Relaxed structures: Immm Rb2PtS2(013) on P-4m2 AlGaAs2(100) [zincblende (110)]

3 cells of Rb2PtS2(013) on 6 of AlGaAs2(100), with [100] along [001]; the film is strained by +3.8% and +0.4% in the plane and −0.9% along its normal. The learned potential PET-MAD placed the film on the substrate, for up to three pairs of terminations. DFT then relaxed up to 6 Å on each side of the interface, with the rest of the substrate held and the rest of the film rigid, and the same atoms of each slab alone.

The interface (36 Al, 72 As, 36 Ga, 24 Pt, 48 Rb and 48 S atoms), relaxed in r2SCAN+rVV10:
264
Lattice="0 11.3438 0 -11.9877 -5.6719 0 0 0 60.48" pbc="T T F"
As -9.993 -1.589 7.046
As -5.997 -1.589 7.046
As -9.993 4.082 7.046
As -5.997 4.082 7.046
As -2.001 4.082 7.046
As -2.001 9.754 7.046
Ga -7.995 -0.418 7.738
Ga -3.999 -0.418 7.738
Ga -7.995 5.254 7.738
Ga -3.999 5.254 7.738
Ga -0.003 5.254 7.738
Ga -0.003 10.926 7.738
Al -9.99 -2.825 9.178
Al -5.994 -2.825 9.178
Al -9.99 2.847 9.178
Al -5.994 2.847 9.178
Al -1.998 2.846 9.178
Al -1.998 8.518 9.178
As -7.994 1.431 9.295
As -3.998 1.431 9.295
As -0.002 1.431 9.295
As -7.994 7.103 9.295
As -3.998 7.103 9.295
As -0.002 7.103 9.295
As -9.987 -1.456 11.25
As -5.991 -1.456 11.25
As -9.987 4.216 11.25
As -5.991 4.216 11.25
As -1.995 4.216 11.25
As -1.995 9.888 11.25
Ga -11.984 -0.018 11.293
Ga -7.988 -0.018 11.293
Ga -3.992 -0.018 11.293
Ga -11.984 5.654 11.293
Ga -7.988 5.654 11.293
Ga -3.992 5.654 11.293
Al -9.99 -2.836 13.272
Al -5.994 -2.836 13.272
As -7.992 1.421 13.272
As -3.996 1.421 13.272
As 0 1.421 13.272
Al -9.99 2.836 13.272
Al -5.994 2.836 13.272
Al -1.998 2.836 13.272
As -7.992 7.093 13.272
As -3.996 7.093 13.272
As 0 7.093 13.272
Al -1.998 8.508 13.272
As -9.99 -1.421 15.27
As -5.994 -1.421 15.27
Ga -7.992 0 15.27
Ga -3.996 0 15.27
Ga 0 0 15.27
As -9.99 4.251 15.27
As -5.994 4.251 15.27
As -1.998 4.251 15.27
Ga -7.992 5.672 15.27
Ga -3.996 5.672 15.27
Ga 0 5.672 15.27
As -1.998 9.923 15.27
Al -9.99 -2.836 17.267
Al -5.994 -2.836 17.267
As -7.992 1.421 17.267
As -3.996 1.421 17.267
As 0 1.421 17.267
Al -9.99 2.836 17.267
Al -5.994 2.836 17.267
Al -1.998 2.836 17.267
As -7.992 7.093 17.267
As -3.996 7.093 17.267
As 0 7.093 17.267
Al -1.998 8.508 17.267
As -9.99 -1.421 19.265
As -5.994 -1.421 19.265
Ga -7.992 0 19.265
Ga -3.996 0 19.265
Ga 0 0 19.265
As -9.99 4.251 19.265
As -5.994 4.251 19.265
As -1.998 4.251 19.265
Ga -7.992 5.672 19.265
Ga -3.996 5.672 19.265
Ga 0 5.672 19.265
As -1.998 9.923 19.265
Al -9.99 -2.836 21.263
Al -5.994 -2.836 21.263
As -7.992 1.421 21.263
As -3.996 1.421 21.263
As 0 1.421 21.263
Al -9.99 2.836 21.263
Al -5.994 2.836 21.263
Al -1.998 2.836 21.263
As -7.992 7.093 21.263
As -3.996 7.093 21.263
As 0 7.093 21.263
Al -1.998 8.508 21.263
As -9.99 -1.421 23.261
As -5.994 -1.421 23.261
Ga -7.992 0 23.261
Ga -3.996 0 23.261
Ga 0 0 23.261
As -9.99 4.251 23.261
As -5.994 4.251 23.261
As -1.998 4.251 23.261
Ga -7.992 5.672 23.261
Ga -3.996 5.672 23.261
Ga 0 5.672 23.261
As -1.998 9.923 23.261
Al -9.999 -2.882 25.205
Al -10.009 2.825 25.23
Al -5.966 2.81 25.22
As -0.031 7.1 25.241
Al -5.962 8.512 25.243
As -7.987 1.426 25.254
As -3.974 1.379 25.293
As -0.025 1.385 25.284
Al -2.006 2.845 25.295
As -7.974 7.088 25.253
As -3.97 7.086 25.268
Al -2.007 8.566 25.338
As -9.982 -1.367 27.128
Ga -7.964 -0.018 27.244
As -10.036 4.29 27.215
As -5.98 4.286 27.182
Ga -8.009 5.641 27.245
Ga -0.048 5.646 27.212
As -5.934 -1.38 27.255
Ga -3.945 5.691 27.308
Ga -0.084 0.041 27.374
Ga -3.913 0.081 27.425
As -2.006 4.188 27.36
As -2.006 9.85 27.488
Al -10.035 -3.208 28.628
Al -5.956 7.954 28.585
Al -10.001 2.38 28.661
Al -5.927 2.422 28.678
As -11.903 1.141 29.321
As -8.042 6.988 29.34
As -11.952 -4.332 29.443
As -7.975 1.286 29.378
Al -1.979 8.141 29.399
Al -1.974 2.852 29.504
As -4.067 6.82 29.481
As -3.996 1.352 29.553
Rb -6.053 -1.217 31.366
S -1.601 4.122 31.455
S -1.619 8.186 31.707
S -1.549 0.385 32.018
Rb -6.598 6.13 32.19
Rb -6.597 2.323 32.311
Rb -10.861 4.325 32.284
Pt -2.862 6.132 32.266
Rb -10.88 0.408 32.483
Pt -2.849 2.315 32.49
Rb -10.912 -3.342 32.578
Pt -2.913 9.926 32.625
S -4.115 4.279 33.083
S -4.153 7.925 33.184
S -4.127 0.502 33.372
S -8.143 -3.326 34.527
S -8.141 0.427 34.509
S -8.16 4.233 34.481
Rb -1.562 4.232 35.088
Rb -1.54 8.013 35.121
Pt -9.479 -1.445 35.207
Rb -1.501 0.444 35.24
Pt -9.478 2.333 35.156
Pt -9.479 6.12 35.183
Rb -5.483 -1.478 35.458
Rb -5.449 6.106 35.545
Rb -5.428 2.389 35.573
S -10.814 4.218 35.823
S -10.801 -3.334 35.896
S -10.815 0.454 35.854
S -2.753 2.337 37.598
S -2.753 6.119 37.598
S -2.753 9.9 37.598
Rb -8.21 -3.34 38.005
Rb -8.21 0.441 38.005
Rb -8.21 4.223 38.005
Pt -4.121 0.444 38.208
Pt -4.121 4.225 38.208
Pt -4.121 8.007 38.208
Rb -0.039 0.454 38.413
Rb -0.039 4.235 38.413
Rb -0.039 8.017 38.413
S -5.489 -1.447 38.818
S -5.489 2.334 38.818
S -5.489 6.115 38.818
S -9.402 -1.444 40.548
S -9.402 2.338 40.548
S -9.402 6.119 40.548
Rb -2.872 2.332 40.955
Rb -2.872 6.113 40.955
Rb -2.872 9.894 40.955
Pt -10.77 -3.337 41.157
Pt -10.77 0.444 41.157
Pt -10.77 4.225 41.157
Rb -6.688 0.454 41.363
Rb -6.688 4.235 41.363
Rb -6.688 8.017 41.363
S -0.15 0.443 41.768
S -0.15 4.225 41.768
S -0.15 8.006 41.768
S -4.063 0.447 43.498
S -4.063 4.228 43.498
S -4.063 8.009 43.498
Rb -9.52 -1.449 43.904
Rb -9.52 2.332 43.904
Rb -9.52 6.113 43.904
Pt -5.431 -1.446 44.107
Pt -5.431 2.335 44.107
Pt -5.431 6.116 44.107
Rb -1.349 2.345 44.312
Rb -1.349 6.126 44.312
Rb -1.349 9.907 44.312
S -6.799 0.443 44.717
S -6.799 4.225 44.717
S -6.799 8.006 44.717
S -10.712 -3.334 46.448
S -10.712 0.447 46.448
S -10.712 4.228 46.448
Rb -4.181 0.441 46.854
Rb -4.181 4.223 46.854
Rb -4.181 8.004 46.854
Pt -0.092 0.444 47.057
Pt -0.092 4.225 47.057
Pt -0.092 8.007 47.057
Rb -7.998 -1.437 47.262
Rb -7.998 2.345 47.262
Rb -7.998 6.126 47.262
S -1.46 2.334 47.667
S -1.46 6.115 47.667
S -1.46 9.896 47.667
S -5.431 -1.445 49.402
S -5.431 2.336 49.402
S -5.431 6.118 49.402
Rb -10.814 -3.335 49.76
Rb -10.814 0.446 49.76
Rb -10.814 4.227 49.76
Pt -6.743 0.445 50.133
Rb -2.606 0.446 50.126
Pt -6.743 4.226 50.133
Rb -2.606 4.228 50.126
Pt -6.743 8.007 50.133
Rb -2.606 8.009 50.126
S -8.043 -1.446 50.872
S -8.043 2.335 50.872
S -8.043 6.117 50.872
S -0.001 0.449 52.211
S -0.001 4.231 52.211
S -0.001 8.012 52.211
Rb -5.129 -1.444 52.717
Rb -5.129 2.338 52.717
Rb -5.129 6.119 52.717
Pt -1.356 2.339 52.804
Pt -1.356 6.12 52.804
Pt -1.356 9.901 52.804
Rb -9.595 -3.331 53.115
Rb -9.595 0.45 53.115
Rb -9.595 4.232 53.115
S -2.686 0.449 53.425
S -2.686 4.23 53.425
S -2.686 8.011 53.425

The strained slab of Immm Rb2PtS2(013) alone (24 Pt, 48 Rb and 48 S atoms), relaxed in r2SCAN+rVV10:
120
Lattice="0 11.3438 0 -11.9877 -5.6719 0 0 0 35.84" pbc="T T F"
S -1.528 0.442 7.13
S -1.527 4.224 7.13
S -1.527 8.005 7.13
Rb -6.49 -1.448 7.397
Rb -6.492 2.333 7.401
Rb -6.491 6.114 7.399
Rb -11.109 -3.339 7.848
Rb -11.108 0.443 7.848
Pt -2.849 2.333 7.785
Rb -11.108 4.224 7.846
Pt -2.849 6.114 7.785
Pt -2.849 9.895 7.784
S -4.189 0.442 8.411
S -4.189 4.224 8.412
S -4.19 8.005 8.412
S -8.156 -3.336 9.669
S -8.156 0.445 9.669
S -8.156 4.227 9.668
Pt -9.449 -1.445 10.422
Rb -1.588 0.445 10.413
Pt -9.449 2.336 10.422
Rb -1.587 4.227 10.413
Pt -9.449 6.117 10.422
Rb -1.588 8.009 10.413
Rb -5.39 -1.447 10.79
Rb -5.388 2.332 10.79
Rb -5.389 6.115 10.79
S -10.751 -3.335 11.167
S -10.75 0.447 11.167
S -10.75 4.228 11.167
S -2.736 2.339 12.887
S -2.736 6.12 12.887
S -2.736 9.901 12.887
Rb -8.193 -3.338 13.294
Rb -8.193 0.443 13.294
Rb -8.193 4.224 13.294
Pt -4.103 0.446 13.497
Pt -4.103 4.227 13.497
Pt -4.103 8.008 13.497
Rb -0.022 0.455 13.702
Rb -0.022 4.237 13.702
Rb -0.022 8.018 13.702
S -5.472 -1.446 14.107
S -5.472 2.335 14.107
S -5.472 6.117 14.107
S -9.384 -1.442 15.837
S -9.384 2.339 15.837
S -9.384 6.12 15.837
Rb -2.854 2.333 16.244
Rb -2.854 6.115 16.244
Rb -2.854 9.896 16.244
Pt -10.752 -3.336 16.447
Pt -10.752 0.446 16.447
Pt -10.752 4.227 16.447
Rb -6.671 0.455 16.652
Rb -6.671 4.237 16.652
Rb -6.671 8.018 16.652
S -0.133 0.445 17.057
S -0.133 4.226 17.057
S -0.133 8.007 17.057
S -4.045 0.448 18.787
S -4.045 4.229 18.787
S -4.045 8.011 18.787
Rb -9.503 -1.448 19.194
Rb -9.503 2.333 19.194
Rb -9.503 6.115 19.194
Pt -5.413 -1.445 19.396
Pt -5.413 2.336 19.396
Pt -5.413 6.117 19.396
Rb -1.332 2.346 19.602
Rb -1.332 6.127 19.602
Rb -1.332 9.909 19.602
S -6.782 0.445 20.006
S -6.782 4.226 20.006
S -6.782 8.007 20.006
S -10.694 -3.333 21.737
S -10.694 0.448 21.737
S -10.694 4.229 21.737
Rb -4.164 0.443 22.143
Rb -4.164 4.224 22.143
Rb -4.164 8.005 22.143
Pt -0.074 0.445 22.346
Pt -0.074 4.227 22.346
Pt -0.074 8.008 22.346
Rb -7.98 -1.435 22.551
Rb -7.98 2.346 22.551
Rb -7.98 6.127 22.551
S -1.443 2.335 22.956
S -1.443 6.117 22.956
S -1.443 9.898 22.956
S -5.414 -1.444 24.691
S -5.414 2.338 24.691
S -5.414 6.119 24.691
Rb -10.797 -3.334 25.049
Rb -10.797 0.448 25.049
Rb -10.797 4.229 25.049
Pt -6.726 0.446 25.422
Rb -2.588 0.448 25.415
Pt -6.726 4.228 25.422
Rb -2.588 4.229 25.415
Pt -6.726 8.009 25.422
Rb -2.588 8.01 25.415
S -8.025 -1.445 26.161
S -8.025 2.337 26.161
S -8.025 6.118 26.161
S -11.971 -5.221 27.5
S -11.971 -1.44 27.5
S -11.971 2.341 27.5
Rb -5.112 -1.442 28.006
Rb -5.112 2.339 28.006
Rb -5.112 6.12 28.006
Pt -1.338 2.34 28.093
Pt -1.338 6.122 28.093
Pt -1.338 9.903 28.093
Rb -9.578 -3.329 28.404
Rb -9.578 0.452 28.404
Rb -9.578 4.233 28.404
S -2.669 0.45 28.714
S -2.669 4.231 28.714
S -2.669 8.013 28.714

The interface (36 Al, 72 As, 36 Ga, 24 Pt, 48 Rb and 48 S atoms), relaxed in r2SCAN+rVV10:
264
Lattice="0 11.3438 0 -11.9877 -5.6719 0 0 0 60.48" pbc="T T F"
As -8.001 1.241 7.033
As -4.005 1.241 7.033
As -0.009 1.241 7.033
As -8.001 6.913 7.033
As -4.005 6.913 7.033
As -0.009 6.913 7.033
Al -9.998 -3.245 7.69
Al -9.998 2.427 7.69
Al -6.002 2.427 7.69
Al -2.006 2.427 7.69
Al -6.002 8.099 7.69
Al -2.006 8.099 7.69
Ga -7.992 0.022 9.181
Ga -3.996 0.022 9.181
Ga 0 0.022 9.181
Ga -7.992 5.694 9.181
Ga -3.996 5.694 9.181
Ga 0 5.694 9.181
As -9.991 -1.412 9.272
As -5.995 -1.412 9.272
As -9.991 4.26 9.272
As -5.995 4.26 9.272
As -1.999 4.26 9.272
As -1.999 9.932 9.272
As -7.995 1.405 11.247
As -3.999 1.404 11.247
As -0.003 1.405 11.247
As -7.995 7.076 11.247
As -3.999 7.076 11.247
As -0.003 7.076 11.247
Al -9.992 -2.844 11.273
Al -9.992 2.828 11.273
Al -5.996 2.828 11.273
Al -2 2.828 11.273
Al -5.996 8.499 11.273
Al -2 8.499 11.273
As -9.99 -1.421 13.258
As -5.994 -1.421 13.258
Ga -7.992 0 13.258
Ga -3.996 0 13.258
Ga 0 0 13.258
As -9.99 4.251 13.258
As -5.994 4.251 13.258
As -1.998 4.251 13.258
Ga -7.992 5.672 13.258
Ga -3.996 5.672 13.258
Ga 0 5.672 13.258
As -1.998 9.923 13.258
Al -9.99 -2.836 15.256
Al -5.994 -2.836 15.256
As -7.992 1.421 15.256
As -3.996 1.421 15.256
As 0 1.421 15.256
Al -9.99 2.836 15.256
Al -5.994 2.836 15.256
Al -1.998 2.836 15.256
As -7.992 7.093 15.256
As -3.996 7.093 15.256
As 0 7.093 15.256
Al -1.998 8.508 15.256
As -9.99 -1.421 17.254
As -5.994 -1.421 17.254
Ga -7.992 0 17.254
Ga -3.996 0 17.254
Ga 0 0 17.254
As -9.99 4.251 17.254
As -5.994 4.251 17.254
As -1.998 4.251 17.254
Ga -7.992 5.672 17.254
Ga -3.996 5.672 17.254
Ga 0 5.672 17.254
As -1.998 9.923 17.254
Al -9.99 -2.836 19.252
Al -5.994 -2.836 19.252
As -7.992 1.421 19.252
As -3.996 1.421 19.252
As 0 1.421 19.252
Al -9.99 2.836 19.252
Al -5.994 2.836 19.252
Al -1.998 2.836 19.252
As -7.992 7.093 19.252
As -3.996 7.093 19.252
As 0 7.093 19.252
Al -1.998 8.508 19.252
As -9.99 -1.421 21.25
As -5.994 -1.421 21.25
Ga -7.992 0 21.25
Ga -3.996 0 21.25
Ga 0 0 21.25
As -9.99 4.251 21.25
As -5.994 4.251 21.25
As -1.998 4.251 21.25
Ga -7.992 5.672 21.25
Ga -3.996 5.672 21.25
Ga 0 5.672 21.25
As -1.998 9.923 21.25
Al -9.99 -2.836 23.248
Al -5.994 -2.836 23.248
As -7.992 1.421 23.248
As -3.996 1.421 23.248
As 0 1.421 23.248
Al -9.99 2.836 23.248
Al -5.994 2.836 23.248
Al -1.998 2.836 23.248
As -7.992 7.093 23.248
As -3.996 7.093 23.248
As 0 7.093 23.248
Al -1.998 8.508 23.248
As -9.987 -1.424 25.248
Ga -7.969 -0.036 25.2
As -2.03 4.264 25.233
Ga -7.964 5.661 25.217
Ga -0.017 5.653 25.209
Ga -0.009 11.285 25.18
As -5.972 -1.467 25.289
Ga -4.004 0.005 25.274
As -9.976 4.236 25.25
As -5.969 4.24 25.264
Ga -4.009 5.729 25.321
As -2.027 9.882 25.281
As -11.978 -4.203 27.096
As -7.996 1.454 27.156
Al -2.027 2.814 27.205
As -7.94 7.137 27.216
As -0.043 7.133 27.195
Al -9.967 -2.846 27.254
As -4.005 1.387 27.31
Al -10.01 2.827 27.271
Al -5.974 2.844 27.304
Al -5.931 -2.769 27.417
Al -2.073 8.537 27.373
As -4.01 7.023 27.457
Ga -7.948 5.157 28.579
Ga -0.021 5.233 28.644
Ga -0.075 10.981 28.605
Ga -7.92 -0.403 28.655
As -1.893 3.959 29.326
As -10.049 4.186 29.328
Ga -3.989 5.268 29.313
As -9.98 -1.542 29.352
Ga -3.984 -0.005 29.389
As -6.013 -1.492 29.546
As -6.094 3.969 29.476
As -1.968 9.829 29.455
Rb -8.188 7.202 31.436
S -3.688 1.24 31.455
S -3.695 5.306 31.692
S -3.628 8.866 31.98
Rb -8.662 3.257 32.192
Rb -8.638 -0.539 32.289
Pt -4.931 3.257 32.256
Rb -0.959 7.104 32.267
Pt -4.919 -0.555 32.515
Rb -1.011 3.207 32.518
Pt -4.977 7.049 32.605
Rb -1.003 10.815 32.581
S -6.177 1.411 33.108
S -6.21 5.055 33.194
S -6.198 -2.385 33.373
S -10.213 -2.439 34.502
S -10.23 1.363 34.475
S -10.211 5.153 34.52
Rb -3.63 1.363 35.101
Rb -3.608 5.147 35.128
Pt -11.545 -4.311 35.21
Pt -11.546 -0.534 35.159
Pt -11.544 3.252 35.182
Rb -3.57 8.922 35.225
Rb -7.55 6.995 35.471
Rb -7.489 -0.484 35.571
Rb -7.52 3.236 35.553
S -0.89 7.024 35.83
S -0.89 3.259 35.868
S -0.876 10.813 35.902
S -4.816 -0.529 37.603
S -4.816 3.252 37.603
S -4.816 7.033 37.603
Rb -10.274 -2.426 38.01
Rb -10.274 1.356 38.01
Rb -10.274 5.137 38.01
Pt -6.184 -2.423 38.213
Pt -6.184 1.359 38.213
Pt -6.184 5.14 38.213
Rb -2.103 1.369 38.418
Rb -2.103 5.15 38.418
Rb -2.103 8.931 38.418
S -7.553 -0.533 38.823
S -7.553 3.248 38.823
S -7.553 7.03 38.823
S -11.465 -4.311 40.553
S -11.465 -0.529 40.553
S -11.465 3.252 40.553
Rb -4.935 -0.535 40.96
Rb -4.935 3.246 40.96
Rb -4.935 7.028 40.96
Pt -0.845 3.249 41.163
Pt -0.845 7.03 41.163
Pt -0.845 10.812 41.163
Rb -8.751 -2.413 41.368
Rb -8.751 1.369 41.368
Rb -8.751 5.15 41.368
S -2.214 1.358 41.773
S -2.214 5.139 41.773
S -2.214 8.92 41.773
S -6.126 -2.42 43.503
S -6.126 1.361 43.503
S -6.126 5.143 43.503
Rb -11.584 -4.316 43.91
Rb -11.584 -0.535 43.91
Rb -11.584 3.246 43.91
Pt -7.494 -0.532 44.112
Pt -7.494 3.249 44.112
Pt -7.494 7.03 44.112
Rb -3.412 -0.522 44.318
Rb -3.412 3.259 44.318
Rb -3.412 7.04 44.318
S -8.863 -2.424 44.722
S -8.863 1.358 44.722
S -8.863 5.139 44.722
S -0.787 3.252 46.453
S -0.787 7.033 46.453
S -0.787 10.814 46.453
Rb -6.245 -2.426 46.859
Rb -6.245 1.356 46.859
Rb -6.245 5.137 46.859
Pt -2.155 1.358 47.062
Pt -2.155 5.14 47.062
Pt -2.155 8.921 47.062
Rb -10.061 -4.303 47.267
Rb -10.061 -0.522 47.267
Rb -10.061 3.259 47.267
S -3.524 -0.533 47.672
S -3.524 3.248 47.672
S -3.524 7.03 47.672
S -7.495 -0.53 49.407
S -7.495 3.251 49.407
S -7.495 7.032 49.407
Rb -0.89 3.251 49.765
Rb -0.89 7.032 49.765
Rb -0.89 10.814 49.765
Pt -8.807 -2.422 50.138
Pt -8.807 1.359 50.138
Rb -4.669 1.361 50.131
Pt -8.807 5.14 50.138
Rb -4.669 5.142 50.131
Rb -4.669 8.923 50.131
S -10.106 -4.313 50.877
S -10.106 -0.531 50.877
S -10.106 3.25 50.877
S -2.064 1.364 52.216
S -2.064 5.145 52.216
S -2.064 8.926 52.216
Rb -7.193 -0.529 52.722
Rb -7.193 3.252 52.722
Rb -7.193 7.033 52.722
Pt -3.419 -0.528 52.809
Pt -3.419 3.253 52.809
Pt -3.419 7.035 52.809
Rb -11.658 -2.417 53.12
Rb -11.658 1.365 53.12
Rb -11.658 5.146 53.12
S -4.75 1.363 53.43
S -4.75 5.144 53.43
S -4.75 8.926 53.43
